Relaxed point defects in Bi2MgO5 (Pbca)

Each is one defect in a periodic cell, named by the atoms that it adds and removes. Nearby atoms may have rearranged, and its site needn't be the most stable one. Unless it was free, the lattice is the bulk crystal's, which may come from another functional.

One interstitial O atom (Bi32Mg16O81, charge +2), loosely relaxed in r2SCAN:
129
Lattice="-11.0113 0 0 -5.5056 0 10.1222 0 16.0309 0" pbc="T T T"
O -3.792 2.229 0.023
O -6.508 5.801 0.006
O -10.075 10.231 0.052
O -6.626 0.832 0.151
O -1.099 0.826 0.161
O -1.591 8.683 0.182
O -7.235 8.877 0.203
O -4.429 10.11 0.158
O -0.597 5.57 0.358
Bi -7.688 7.037 1.198
Bi -6.132 14.992 1.165
Bi -0.648 14.967 1.192
Bi -2.118 6.94 1.295
Mg -2.504 1.626 1.414
Bi -4.906 4.003 1.355
Bi -8.875 11.976 1.36
Bi -3.373 11.965 1.36
Mg -7.985 1.616 1.466
Mg -11.287 9.597 1.487
Mg -5.799 9.623 1.496
Bi -10.513 4.24 1.704
O -10.859 13.137 1.88
O -5.368 13.148 1.876
O -2.914 5.129 1.968
O -8.596 5.214 1.97
O -12.035 2.848 2.253
O -6.538 2.751 2.257
O -6.013 7.807 2.3
O -7.27 10.735 2.33
O -1.772 10.705 2.306
O -7.726 15.877 2.305
O -2.185 15.933 2.341
O -11.49 7.812 2.381
O -9.316 2.744 2.704
O -3.785 2.71 2.739
O -10.469 15.855 2.687
O -4.951 15.858 2.68
O -3.279 7.836 2.786
O -8.736 7.871 2.841
O -10.021 10.731 2.758
O -4.512 10.758 2.794
O -2.544 13.211 3.049
O -8.113 13.161 3.098
O -5.693 5.116 3.171
O -11.262 5.197 3.402
Mg -10.77 1.564 3.57
Mg -5.248 1.566 3.565
Mg -3.041 9.626 3.642
Mg -8.527 9.681 3.648
Bi -7.607 3.949 3.718
Bi -11.631 11.994 3.667
Bi -6.119 12.025 3.679
Bi -2.276 3.934 3.789
Bi -8.884 14.968 3.835
Bi -3.359 14.986 3.837
Bi -4.906 6.966 3.895
Bi -10.355 7.086 4.007
O -9.333 0.826 4.825
O -3.865 0.798 4.871
O -12.081 2.175 4.912
O -6.549 2.194 4.919
O -4.434 8.796 4.914
O -9.931 8.929 4.977
O -12.77 10.228 5.046
O -7.209 10.202 5.036
O -4.558 13.777 5.015
O -3.643 5.771 5.056
O -10.062 13.809 5.087
O -9.189 5.829 5.163
O -12.775 15.199 5.232
O -7.253 15.198 5.166
O -6.473 7.102 5.317
O -12.011 7.249 5.305
Bi -13.241 1.03 6.21
Bi -7.714 1.011 6.186
Bi -6.061 9.016 6.28
Bi -11.595 9.092 6.331
Bi -10.41 4.067 6.405
Mg -5.852 14.324 6.411
Bi -4.891 4.088 6.451
Mg -13.459 6.455 6.521
Bi -14.368 12.022 6.454
Bi -8.9 12 6.461
Mg -11.33 14.425 6.492
Mg -7.917 6.371 6.605
O -13.952 2.921 6.899
O -8.425 2.898 6.894
O -5.285 10.828 7.049
O -10.863 10.901 7.067
O -11.641 0.175 7.35
O -7.294 13.254 7.334
O -6.222 16.006 7.339
O -11.978 5.339 7.383
O -13.228 8.224 7.402
O -7.705 8.175 7.374
O -12.779 13.311 7.385
O -6.469 5.297 7.568
O -14.383 0.195 7.79
O -8.873 0.224 7.773
O -9.244 5.218 7.828
O -14.72 5.325 7.783
O -10.032 13.32 7.793
O -4.541 13.318 7.761
O -5.84 2.62 7.904
O -4.953 8.132 7.853
O -10.454 8.179 7.893
O -11.178 2.873 8.134
O -13.596 10.922 8.245
O -8.088 10.853 8.244
Mg -14.09 14.433 8.634
Mg -8.566 14.459 8.613
Bi -7.674 3.866 8.7
Bi -13.12 4.063 8.706
Mg -10.687 6.38 8.707
Bi -6.124 12.049 8.741
Bi -5.102 0.882 8.81
Mg -5.143 6.348 8.78
Bi -11.637 12.105 8.788
Bi -10.503 1.038 8.911
Bi -14.377 9.083 8.947
Bi -8.79 8.992 8.978
O -15.399 3.451 9.941
O -9.133 7.037 9.92
O -15.528 15.205 9.929
O -10.026 15.227 9.899
O -14.77 2.161 10.04
O -14.807 7.235 9.99
O -7.327 13.849 10.039
O -12.842 13.84 10.059

One interstitial O atom (Bi32Mg16O81, charge +4), loosely relaxed in r2SCAN:
129
Lattice="-11.0113 0 0 -5.5056 0 10.1222 0 16.0309 0" pbc="T T T"
O -6.617 0.691 0.1
O -0.294 1.848 0.142
O -3.857 2.231 0.193
O -7.295 8.777 0.176
O -1.817 8.813 0.233
O -1.247 0.831 0.286
Bi -7.84 6.922 1.143
Bi -2.267 6.949 1.212
Bi -11.398 14.999 1.177
Bi -6.056 14.96 1.221
Mg -7.924 1.602 1.348
Bi -3.333 11.951 1.344
Bi -10.534 3.916 1.438
Mg -11.307 9.539 1.445
Mg -5.82 9.527 1.449
Bi -8.8 11.858 1.429
Bi -4.919 3.992 1.482
Mg -2.637 1.533 1.658
O -10.748 13.065 1.756
O -8.532 5.117 1.942
O -5.302 13.106 1.918
O -2.891 5.096 1.984
O -6.065 7.639 2.115
O -6.504 2.665 2.312
O -11.607 7.75 2.296
O -1.731 10.696 2.299
O -2.098 15.746 2.326
O -7.636 15.868 2.338
O -12.104 2.65 2.468
O -7.216 10.576 2.503
O -9.303 2.556 2.588
O -4.472 10.701 2.648
O -4.849 15.833 2.729
O -8.859 7.836 2.751
O -3.39 7.824 2.813
O -10.016 10.649 2.756
O -3.817 2.747 2.859
O -10.411 15.664 2.929
O -7.967 13.134 3.124
O -11.186 5.041 3.236
O -2.604 13.044 3.157
O -5.755 5.1 3.368
Mg -10.684 1.504 3.641
Bi -7.712 3.877 3.646
Mg -3.055 9.619 3.609
Bi -11.608 11.955 3.634
Mg -5.224 1.53 3.656
Mg -8.587 9.603 3.729
Bi -6.014 11.969 3.669
Bi -2.154 3.968 3.766
Bi -10.454 6.932 3.865
Bi -5.1 7.081 3.895
Bi -8.66 14.945 3.941
Bi -3.241 14.923 3.875
O -3.635 0.785 4.828
O -4.74 9.071 4.771
O -9.225 0.742 4.936
O -9.933 8.733 4.937
O -12.737 10.253 4.994
O -11.841 2.259 5.116
O -6.412 2.255 5.069
O -9.267 5.763 5.125
O -6.837 7.508 5.13
O -12.083 7.204 5.216
O -4.421 13.832 5.196
O -12.547 15.128 5.196
O -3.969 6.078 5.28
O -9.718 13.562 5.295
O -7.052 15.263 5.271
O -7.731 10.62 5.355
Bi -13.014 0.951 6.173
Bi -4.966 4.138 6.242
Bi -11.571 9.05 6.22
Bi -7.602 1.069 6.309
Bi -6.195 9.177 6.328
Bi -10.335 4.062 6.384
Mg -13.516 6.511 6.482
Mg -8.043 6.499 6.495
Bi -14.327 12.11 6.485
Mg -11.194 14.362 6.54
Bi -8.82 12.025 6.633
Mg -5.7 14.467 6.58
O -8.451 2.905 6.932
O -10.685 10.942 6.901
O -5.357 10.951 7.007
O -14.024 2.661 7.086
O -12.06 5.284 7.224
O -6.512 5.361 7.237
O -11.402 0.173 7.338
O -13.253 8.274 7.317
O -7.235 13.264 7.324
O -5.978 0.224 7.444
O -7.759 8.229 7.439
O -12.71 13.333 7.406
O -14.195 0.027 7.652
O -4.974 8.203 7.742
O -14.744 5.238 7.826
O -9.272 5.32 7.825
O -10.536 8.179 7.837
O -8.71 0.276 7.931
O -5.655 2.977 7.95
O -9.939 13.306 7.943
O -4.477 13.327 7.932
O -11.305 2.94 8.299
O -13.56 10.92 8.271
O -8.076 10.887 8.283
Bi -15.568 1.301 8.589
Bi -13.153 4.034 8.555
Mg -5.276 6.433 8.627
Bi -7.612 4.079 8.699
Mg -10.779 6.365 8.678
Mg -8.486 14.509 8.73
Bi -11.636 12.071 8.82
Bi -6.059 12.068 8.85
Mg -14.014 14.455 8.772
Bi -14.392 9.072 8.903
Bi -10.433 1.044 8.995
Bi -8.93 9.023 8.991
O -14.215 2.698 9.847
O -12.272 5.571 9.889
O -14.931 7.223 9.913
O -7.054 13.935 9.943
O -6.608 5.83 9.987
O -9.437 7.172 10
O -9.935 15.214 9.982
O -15.286 15.615 9.988
O -15.623 10.244 10.115
O -10.149 10.242 10.115
O -12.757 13.747 10.12

One interstitial O atom (Bi32Mg16O81, charge -2), loosely relaxed in r2SCAN:
129
Lattice="-11.0113 0 0 -5.5056 0 10.1222 0 16.0309 0" pbc="T T T"
O -9.29 2.225 0.04
O -6.393 2.566 0.061
O -10.001 10.195 0.088
O -4.515 10.205 0.09
O -7.34 13.519 0.08
O -1.072 0.799 0.174
O -7.171 8.812 0.182
O -1.701 8.851 0.205
Bi -7.637 6.937 1.177
Bi -2.166 6.961 1.18
Bi -6.152 14.865 1.209
Bi -11.601 14.998 1.19
Mg -7.796 1.63 1.257
Bi -5.016 3.825 1.337
Bi -10.34 3.986 1.348
Mg -2.489 1.595 1.389
Bi -8.878 11.995 1.376
Bi -3.341 11.952 1.379
Mg -11.284 9.61 1.477
Mg -5.787 9.598 1.479
O -8.347 5.111 1.946
O -2.897 5.139 1.882
O -10.894 13.127 1.884
O -5.293 13.086 1.913
O -11.99 2.734 2.217
O -11.561 7.838 2.314
O -6.048 7.823 2.324
O -7.259 10.731 2.31
O -1.744 10.716 2.333
O -2.235 15.842 2.293
O -7.705 15.894 2.317
O -6.465 2.631 2.543
O -3.734 2.607 2.728
O -9.233 2.713 2.703
O -3.315 7.843 2.73
O -8.807 7.853 2.703
O -10.025 10.725 2.798
O -4.501 10.709 2.771
O -10.496 15.808 2.796
O -5.03 15.766 2.802
O -8.057 13.197 3.129
O -11.119 5.128 3.176
O -2.604 13.124 3.155
O -5.729 5.121 3.262
Mg -10.705 1.606 3.537
Bi -2.162 3.932 3.617
Mg -8.534 9.61 3.606
Mg -3.026 9.595 3.62
Mg -5.214 1.536 3.697
Bi -11.624 11.99 3.705
Bi -6.111 11.968 3.705
Bi -7.646 3.91 3.768
Bi -10.406 6.994 3.861
Bi -4.913 6.952 3.882
Bi -8.81 15.039 3.896
Bi -3.343 14.97 3.877
O -3.826 0.75 4.913
O -9.309 0.868 4.872
O -12.059 2.154 4.864
O -9.925 8.838 4.889
O -4.411 8.821 4.902
O -12.754 10.233 4.989
O -7.233 10.223 4.981
O -6.457 2.157 5.138
O -3.66 5.815 5.062
O -9.162 5.909 5.091
O -9.988 13.844 5.138
O -4.533 13.809 5.144
O -12.043 7.24 5.216
O -12.733 15.166 5.232
O -6.513 7.242 5.273
O -7.238 15.241 5.301
Bi -13.174 1.046 6.217
Bi -11.564 9.077 6.228
Bi -6.036 9.092 6.247
Bi -7.751 1.07 6.326
Bi -10.375 4.128 6.311
Bi -4.902 4.085 6.426
Mg -13.457 6.433 6.502
Mg -7.943 6.478 6.527
Bi -8.839 12.134 6.48
Bi -14.357 12.156 6.507
Mg -11.284 14.447 6.519
Mg -5.757 14.5 6.546
O -13.979 2.876 6.882
O -8.417 2.998 6.903
O -10.833 10.943 6.925
O -5.337 10.96 6.976
O -11.949 5.365 7.311
O -11.634 0.148 7.367
O -6.511 5.352 7.378
O -13.208 8.232 7.35
O -7.702 8.278 7.354
O -12.719 13.362 7.448
O -7.226 13.371 7.396
O -6.182 0.149 7.492
O -14.401 0.185 7.744
O -11.281 2.78 7.746
O -14.778 5.358 7.733
O -9.263 5.339 7.773
O -10.456 8.252 7.826
O -8.963 0.308 7.855
O -4.954 8.246 7.853
O -9.982 13.377 7.854
O -4.458 13.388 7.884
O -5.706 2.892 8.186
O -13.575 10.913 8.259
O -8.099 10.959 8.279
Mg -10.71 6.445 8.643
Mg -5.19 6.424 8.649
Bi -13.054 3.978 8.673
Bi -7.674 4.068 8.726
Mg -8.582 14.592 8.72
Bi -11.602 12.035 8.766
Bi -6.105 12.142 8.775
Mg -13.875 14.599 8.823
Bi -4.95 1.054 8.933
Bi -10.708 1.161 9.031
Bi -14.309 9.052 8.966
Bi -8.813 9.08 8.958
O -14.767 7.176 9.932
O -9.272 7.208 9.906
O -12.515 0.169 9.97
O -11.945 5.8 10.049
O -15.466 15.24 9.98
O -9.996 15.36 10.048
O -9.22 2.287 10.072
O -6.46 5.844 10.054
O -7.311 13.857 10.065

One interstitial O atom (Bi32Mg16O81, charge +1, atomic moments summing to 0.9 μB), loosely relaxed in r2SCAN:
129
Lattice="-11.0113 0 0 -5.5056 0 10.1222 0 16.0309 0" pbc="T T T"
O -3.753 2.236 0.019
O -10.074 10.219 0.064
O -4.489 10.162 0.122
O -6.589 0.845 0.177
O -1.068 0.847 0.164
O -0.794 5.677 0.171
O -1.669 8.767 0.2
O -7.243 8.865 0.218
Bi -2.143 6.948 1.241
Bi -7.679 7.016 1.215
Bi -11.641 14.983 1.181
Bi -6.124 14.998 1.166
Mg -2.482 1.633 1.43
Bi -4.887 4.013 1.366
Bi -8.885 11.978 1.364
Bi -3.376 11.963 1.37
Mg -7.965 1.63 1.489
Mg -11.303 9.595 1.491
Mg -5.807 9.621 1.495
Bi -10.523 4.256 1.658
O -10.867 13.145 1.888
O -5.369 13.143 1.876
O -2.913 5.13 1.977
O -8.489 5.216 2.006
O -12.04 2.793 2.314
O -6.514 2.757 2.28
O -11.504 7.79 2.344
O -6.027 7.82 2.32
O -7.277 10.738 2.33
O -1.774 10.708 2.328
O -7.736 15.868 2.296
O -2.212 15.9 2.308
O -9.278 2.744 2.704
O -3.783 2.699 2.728
O -4.969 15.84 2.718
O -10.481 15.863 2.704
O -3.28 7.838 2.775
O -8.777 7.877 2.825
O -10.028 10.737 2.758
O -4.519 10.751 2.79
O -8.119 13.157 3.108
O -2.56 13.194 3.081
O -5.665 5.117 3.179
O -11.27 5.177 3.477
Mg -10.741 1.6 3.572
Mg -5.235 1.573 3.567
Mg -3.048 9.621 3.641
Mg -8.545 9.667 3.642
Bi -7.62 3.956 3.712
Bi -11.636 12 3.679
Bi -6.127 12.02 3.68
Bi -2.25 3.922 3.779
Bi -8.885 14.974 3.843
Bi -4.899 6.969 3.895
Bi -3.351 14.991 3.858
Bi -10.387 7.068 3.995
O -9.333 0.815 4.842
O -3.824 0.821 4.862
O -6.529 2.166 4.931
O -4.441 8.807 4.915
O -12.025 2.188 4.967
O -9.964 8.927 4.957
O -7.231 10.205 5.028
O -4.547 13.787 5.043
O -3.66 5.789 5.085
O -12.799 10.241 5.056
O -10.067 13.808 5.089
O -9.206 5.854 5.188
O -12.75 15.204 5.23
O -7.256 15.179 5.177
O -6.491 7.123 5.299
O -12.046 7.264 5.297
Bi -13.209 1.029 6.224
Bi -7.702 1.005 6.192
Bi -6.079 9.019 6.273
Bi -11.614 9.093 6.32
Bi -10.389 4.065 6.395
Bi -4.852 4.062 6.428
Mg -5.853 14.318 6.425
Mg -13.455 6.442 6.53
Bi -14.378 12.01 6.456
Bi -8.91 12.011 6.452
Mg -11.329 14.422 6.503
Mg -7.912 6.374 6.593
O -13.934 2.895 6.938
O -8.421 2.886 6.893
O -5.316 10.837 7.035
O -10.876 10.906 7.048
O -7.3 13.253 7.34
O -11.634 0.159 7.384
O -11.962 5.334 7.369
O -13.236 8.214 7.411
O -7.714 8.175 7.386
O -12.789 13.304 7.377
O -6.216 15.994 7.35
O -6.452 5.264 7.483
O -14.394 0.16 7.756
O -8.861 0.216 7.78
O -9.222 5.226 7.843
O -14.711 5.308 7.795
O -10.037 13.323 7.8
O -4.547 13.303 7.776
O -5.829 2.599 7.887
O -4.965 8.145 7.852
O -10.469 8.188 7.871
O -11.155 2.862 8.132
O -8.111 10.867 8.233
O -13.61 10.907 8.251
Mg -14.087 14.421 8.629
Mg -8.563 14.455 8.622
Bi -7.644 3.887 8.697
Bi -13.096 4.064 8.731
Mg -10.688 6.386 8.692
Mg -5.167 6.358 8.738
Bi -6.133 12.043 8.747
Bi -5.078 0.883 8.804
Bi -11.645 12.096 8.785
Bi -10.475 1.044 8.926
Bi -8.828 9.02 8.972
Bi -14.378 9.061 8.965
O -15.28 3.398 9.875
O -9.215 7.101 9.936
O -15.515 15.202 9.919
O -10.003 15.229 9.917
O -14.694 2.09 10.006
O -14.805 7.197 9.986
O -7.311 13.849 10.04
O -12.008 5.818 10.101
O -12.826 13.847 10.05

One interstitial O atom (Bi32Mg16O81, charge -1, atomic moments summing to 0.9 μB), loosely relaxed in r2SCAN:
129
Lattice="-11.0113 0 0 -5.5056 0 10.1222 0 16.0309 0" pbc="T T T"
O -10.04 10.228 0.044
O -6.579 0.718 0.146
O -1.123 0.769 0.147
O -9.392 2.142 0.121
O -3.835 2.19 0.1
O -4.523 10.211 0.062
O -1.702 8.839 0.18
O -7.231 8.869 0.189
O -7.017 3.308 0.439
Bi -7.675 6.991 1.177
Bi -2.152 6.967 1.178
Bi -11.619 14.983 1.182
Bi -6.099 14.974 1.188
Mg -7.854 1.724 1.375
Bi -5.014 3.876 1.367
Bi -10.319 3.978 1.375
Bi -8.883 12.005 1.363
Bi -3.371 11.974 1.363
Mg -2.464 1.605 1.46
Mg -11.293 9.611 1.453
Mg -5.802 9.619 1.457
O -2.855 5.15 1.914
O -10.87 13.139 1.906
O -5.347 13.125 1.891
O -8.422 5.241 2.073
O -11.95 2.725 2.269
O -11.547 7.833 2.3
O -6.042 7.832 2.291
O -7.272 10.746 2.3
O -1.757 10.727 2.303
O -2.233 15.829 2.303
O -7.737 15.875 2.265
O -6.387 2.618 2.584
O -9.194 2.746 2.746
O -8.81 7.896 2.725
O -3.307 7.853 2.721
O -10.025 10.743 2.749
O -3.681 2.664 2.777
O -4.52 10.727 2.753
O -10.5 15.835 2.773
O -4.979 15.8 2.8
O -2.603 13.121 3.146
O -8.082 13.176 3.115
O -11.125 5.133 3.173
O -5.708 5.146 3.184
Mg -10.686 1.619 3.57
Mg -8.553 9.642 3.598
Mg -3.043 9.612 3.593
Mg -5.136 1.562 3.711
Bi -2.127 3.978 3.65
Bi -11.632 11.99 3.682
Bi -6.126 11.989 3.68
Bi -7.617 3.985 3.754
Bi -10.39 6.981 3.858
Bi -4.906 6.974 3.863
Bi -8.827 15.022 3.856
Bi -3.332 14.96 3.887
O -3.789 0.749 4.94
O -9.264 0.857 4.862
O -9.949 8.849 4.875
O -4.441 8.834 4.879
O -11.972 2.167 4.99
O -12.78 10.225 4.985
O -7.258 10.22 4.978
O -9.205 5.848 5.13
O -3.682 5.818 5.055
O -9.993 13.837 5.112
O -4.529 13.79 5.12
O -6.361 2.2 5.177
O -12.039 7.224 5.207
O -6.524 7.203 5.242
O -12.714 15.17 5.238
O -7.21 15.214 5.236
Bi -11.583 9.062 6.219
Bi -6.074 9.057 6.224
Bi -13.153 1.021 6.253
Bi -7.662 1.04 6.264
Bi -10.339 4.028 6.383
Bi -4.885 4.014 6.43
Bi -14.385 12.048 6.431
Bi -8.879 12.062 6.428
Mg -13.453 6.438 6.472
Mg -7.94 6.434 6.524
Mg -11.301 14.397 6.497
Mg -5.801 14.416 6.507
O -13.94 2.856 6.946
O -8.417 2.883 6.986
O -10.862 10.912 6.951
O -5.357 10.905 6.959
O -11.931 5.33 7.282
O -11.562 0.119 7.377
O -6.078 0.125 7.405
O -6.493 5.296 7.363
O -13.21 8.215 7.352
O -7.699 8.222 7.36
O -12.776 13.304 7.37
O -7.272 13.311 7.368
O -14.303 0.184 7.836
O -8.817 0.188 7.824
O -9.23 5.293 7.801
O -14.75 5.35 7.762
O -10.448 8.223 7.798
O -4.951 8.215 7.807
O -10.02 13.312 7.8
O -4.516 13.304 7.805
O -11.192 2.822 8.064
O -5.675 2.869 8.179
O -13.607 10.902 8.214
O -8.111 10.91 8.218
Mg -10.683 6.437 8.626
Mg -5.196 6.429 8.648
Bi -13.062 4.079 8.668
Bi -11.635 12.052 8.746
Mg -14.062 14.427 8.672
Mg -8.55 14.433 8.668
Bi -7.624 4.064 8.757
Bi -6.127 12.058 8.75
Bi -10.464 1.02 8.943
Bi -4.957 1.009 8.943
Bi -14.345 9.058 8.939
Bi -8.828 9.057 8.943
O -12.067 5.916 9.922
O -9.284 7.197 9.923
O -15.516 15.163 9.933
O -9.962 15.181 9.945
O -6.489 5.828 10.015
O -14.825 7.217 9.954
O -12.799 13.782 10.071
O -7.295 13.791 10.071

Mg in place of one Bi atom (Bi31Mg17O80, charge -1), loosely relaxed in r2SCAN:
128
Lattice="-11.0113 0 0 -5.5056 0 10.1222 0 16.0309 0" pbc="T T T"
O -0.858 5.705 0.007
O -10.037 10.236 0.05
O -3.724 2.191 0.051
O -9.378 2.38 0.139
O -1.654 8.788 0.142
O -4.504 10.182 0.08
O -6.588 0.832 0.172
O -1.092 0.797 0.152
O -7.233 8.814 0.188
Bi -7.711 6.923 1.183
Bi -2.089 6.929 1.18
Bi -11.606 15 1.177
Bi -6.126 15.009 1.184
Bi -4.873 3.966 1.363
Mg -11.311 9.625 1.441
Bi -8.886 11.995 1.378
Bi -3.403 11.998 1.366
Mg -2.415 1.637 1.458
Mg -8.021 1.652 1.461
Mg -5.817 9.592 1.451
Mg -10.297 3.889 1.702
O -8.507 5.066 1.81
O -2.916 5.138 1.895
O -10.865 13.144 1.89
O -5.381 13.153 1.904
O -11.938 2.756 2.25
O -6.48 2.719 2.285
O -6.076 7.818 2.297
O -11.571 7.883 2.337
O -7.277 10.729 2.305
O -1.777 10.744 2.274
O -7.755 15.861 2.295
O -2.229 15.853 2.297
O -3.725 2.716 2.733
O -3.292 7.824 2.706
O -4.526 10.733 2.747
O -9.185 2.67 2.838
O -8.799 7.799 2.769
O -10.029 10.73 2.752
O -10.498 15.83 2.782
O -4.994 15.844 2.768
O -5.645 5.144 3.106
O -11.168 5.179 3.052
O -2.619 13.154 3.14
O -8.11 13.157 3.151
Mg -10.694 1.616 3.585
Mg -5.208 1.621 3.591
Bi -7.687 3.967 3.638
Bi -2.032 3.977 3.61
Mg -8.558 9.594 3.599
Mg -3.039 9.599 3.574
Bi -11.651 11.992 3.669
Bi -6.138 11.988 3.681
Bi -4.904 6.968 3.843
Bi -10.437 6.942 3.865
Bi -8.85 15 3.899
Bi -3.351 15.001 3.88
O -9.334 0.78 4.939
O -3.811 0.823 4.885
O -9.961 8.813 4.881
O -4.453 8.834 4.854
O -11.984 2.186 4.992
O -6.499 2.21 4.987
O -12.77 10.212 4.971
O -7.271 10.209 4.987
O -9.247 5.797 5.125
O -3.737 5.834 5.127
O -10.042 13.807 5.119
O -4.532 13.832 5.13
O -12.056 7.194 5.242
O -6.533 7.186 5.223
O -7.209 15.217 5.243
O -12.75 15.208 5.256
Bi -13.189 1.059 6.243
Bi -11.588 9.05 6.23
Bi -6.075 9.04 6.22
Bi -7.663 1.051 6.256
Bi -10.387 4.035 6.45
Bi -4.881 4.078 6.397
Bi -14.394 12.072 6.444
Bi -8.891 12.05 6.444
Mg -13.457 6.416 6.516
Mg -7.956 6.409 6.504
Mg -11.308 14.446 6.511
Mg -5.806 14.45 6.528
O -13.935 2.905 6.962
O -8.422 2.88 6.989
O -10.874 10.907 6.964
O -5.352 10.9 6.961
O -13.229 8.22 7.349
O -7.727 8.212 7.33
O -11.578 0.181 7.379
O -6.049 0.192 7.4
O -11.993 5.303 7.382
O -6.484 5.328 7.385
O -12.78 13.33 7.377
O -7.276 13.315 7.367
O -8.817 0.181 7.817
O -14.743 5.309 7.804
O -9.237 5.291 7.81
O -10.474 8.205 7.833
O -4.963 8.198 7.811
O -10.027 13.318 7.813
O -4.521 13.332 7.823
O -14.309 0.249 7.857
O -5.709 2.878 8.127
O -11.184 2.875 8.216
O -13.615 10.913 8.22
O -8.114 10.897 8.229
Mg -10.7 6.406 8.666
Mg -5.19 6.399 8.686
Bi -11.648 12.069 8.743
Bi -6.137 12.052 8.741
Mg -8.561 14.442 8.671
Mg -14.074 14.476 8.672
Bi -7.6 4.045 8.764
Bi -13.164 4.052 8.764
Bi -10.436 1.04 8.945
Bi -8.822 9.027 8.95
Bi -14.347 9.057 8.943
Bi -4.932 1.113 8.983
O -9.222 7.141 9.912
O -14.825 7.218 9.938
O -10.002 15.204 9.945
O -15.46 15.266 9.972
O -11.992 5.811 10.053
O -12.808 13.833 10.06
O -7.281 13.825 10.058

Mg in place of one Bi atom (Bi31Mg17O80, charge -3), loosely relaxed in r2SCAN:
128
Lattice="-11.0113 0 0 -5.5056 0 10.1222 0 16.0309 0" pbc="T T T"
O -3.664 2.353 0.016
O -1.038 0.802 0.146
O -9.256 2.16 0.104
O -10.037 10.216 0.071
O -4.525 10.22 0.064
O -6.488 0.888 0.212
O -7.213 8.84 0.172
O -1.712 8.831 0.184
Bi -5.992 15.095 1.063
Bi -2.169 6.948 1.183
Bi -7.659 6.964 1.178
Bi -11.6 14.999 1.167
Bi -4.841 3.77 1.253
Bi -10.356 3.955 1.349
Mg -7.916 1.545 1.447
Mg -2.477 1.59 1.369
Bi -8.889 12.013 1.382
Bi -3.419 12.044 1.375
Mg -11.323 9.618 1.46
Mg -5.807 9.619 1.453
O -8.405 5.14 1.934
O -2.944 5.1 1.863
O -10.881 13.139 1.901
O -5.383 13.17 1.896
O -11.993 2.707 2.256
O -6.064 7.85 2.319
O -11.581 7.852 2.333
O -7.276 10.738 2.295
O -1.782 10.751 2.292
O -7.72 15.762 2.27
O -2.218 15.85 2.279
O -6.482 2.654 2.373
O -9.239 2.718 2.745
O -3.31 7.814 2.742
O -8.821 7.852 2.718
O -10.038 10.735 2.744
O -4.526 10.743 2.744
O -3.734 2.654 2.766
O -10.482 15.832 2.751
O -4.98 15.818 2.838
O -11.188 5.15 3.102
O -2.613 13.162 3.142
O -5.676 5.123 3.169
O -8.17 13.08 3.209
Mg -10.707 1.598 3.581
Mg -8.56 9.622 3.59
Mg -3.064 9.605 3.578
Mg -5.199 1.575 3.673
Bi -7.604 3.942 3.705
Bi -2.133 3.932 3.655
Bi -11.659 12.002 3.673
Bi -6.14 12.039 3.652
Bi -4.932 6.936 3.872
Bi -10.419 6.964 3.873
Bi -8.821 15.001 3.875
Bi -3.322 15.026 3.904
O -9.285 0.829 4.837
O -3.741 0.838 4.944
O -11.994 2.222 4.944
O -9.965 8.844 4.869
O -4.468 8.819 4.862
O -12.795 10.213 4.968
O -7.284 10.224 4.987
O -6.501 2.148 5.052
O -9.204 5.832 5.084
O -3.711 5.818 5.119
O -4.5 13.821 5.144
O -10.021 13.856 5.142
O -12.052 7.21 5.238
O -6.56 7.206 5.241
O -12.693 15.189 5.206
O -7.214 15.186 5.241
Bi -11.594 9.069 6.223
Bi -6.096 9.055 6.225
Bi -13.082 1.039 6.292
Bi -7.72 1.01 6.297
Bi -14.385 12.081 6.439
Bi -8.901 12.101 6.425
Bi -10.434 3.954 6.52
Bi -4.879 4.041 6.472
Mg -13.472 6.422 6.531
Mg -7.956 6.387 6.53
Mg -5.797 14.441 6.511
Mg -11.27 14.52 6.55
O -8.377 2.949 6.917
O -10.88 10.924 6.938
O -13.895 2.882 6.981
O -5.353 10.903 6.954
O -13.246 8.241 7.336
O -6.021 0.168 7.372
O -11.513 0.261 7.357
O -6.479 5.306 7.376
O -12.01 5.355 7.381
O -7.727 8.204 7.358
O -12.769 13.338 7.353
O -7.267 13.317 7.356
O -14.292 0.175 7.834
O -8.842 0.229 7.795
O -14.746 5.306 7.806
O -9.253 5.308 7.819
O -10.484 8.227 7.819
O -4.977 8.212 7.823
O -10.016 13.336 7.823
O -4.514 13.316 7.824
O -11.172 2.937 8.244
O -5.643 2.871 8.238
O -13.622 10.923 8.236
O -8.115 10.903 8.202
Bi -13.05 3.987 8.744
Mg -10.711 6.425 8.653
Mg -5.209 6.401 8.652
Bi -6.15 12.078 8.742
Mg -14.042 14.441 8.679
Mg -8.581 14.536 8.682
Bi -7.699 3.959 8.751
Bi -11.643 12.113 8.758
Bi -4.894 1.017 8.932
Mg -10.418 1.106 8.945
Bi -14.351 9.062 8.946
Bi -8.841 9.059 8.944
O -14.797 7.198 9.931
O -9.299 7.207 9.934
O -12.744 13.821 10.032
O -7.246 13.829 10.016
O -15.463 15.182 9.96
O -9.871 15.256 9.978
O -11.966 5.837 10.062
O -6.451 5.824 10.087
